Relaxed crystal structures

AcAlN2 (P212121), relaxed in r2SCAN:
{"group": "P2_12_12_1", "cell": {"a": 5.705, "b": 5.979, "c": 7.35}, "sites": [["Ac", "4a", 0.0469, 0.0906, 0.3969], ["Al", "4a", 0.0367, 0.6673, 0.6309], ["N", "4a", 0.0614, 0.3526, 0.6693], ["N", "4a", 0.1687, 0.2098, 0.0683]]}

YAlN2 (P3121), relaxed in r2SCAN:
{"group": "P3_121", "cell": {"a": 5.403, "c": 6.23}, "sites": [["Al", "3a", 0.4129, 0, "1/3"], ["Y", "3b", 0.3532, 0, "5/6"], ["N", "6c", 0.0977, 0.6856, 0.4443]]}

LaAlN2 (P3121), relaxed in HSEsol:
{"group": "P3_121", "cell": {"a": 5.565, "c": 6.377}, "sites": [["Al", "3a", 0.4225, 0, "1/3"], ["La", "3b", 0.3481, 0, "5/6"], ["N", "6c", 0.1236, 0.6983, 0.4545]]}

ScAl13N14 (P3), relaxed in r2SCAN:
{"group": "P3", "cell": {"a": 8.306, "c": 4.991}, "sites": [["Sc", "1a", 0, 0, 0.9878], ["Al", "3d", 0.29, 0.8564, 0], ["Al", "3d", 0.7075, 0.1418, 0.0002], ["Al", "3d", 0.1957, 0.2452, 0.5018], ["Al", "3d", 0.6212, 0.5249, 0.5], ["Al", "1b", "1/3", "2/3", 0.5008], ["N", "1a", 0, 0, 0.4182], ["N", "3d", 0.2881, 0.8581, 0.3813], ["N", "3d", 0.7121, 0.1427, 0.3813], ["N", "3d", 0.2076, 0.2603, 0.8788], ["N", "3d", 0.6253, 0.5277, 0.882], ["N", "1b", "1/3", "2/3", 0.8813]]}
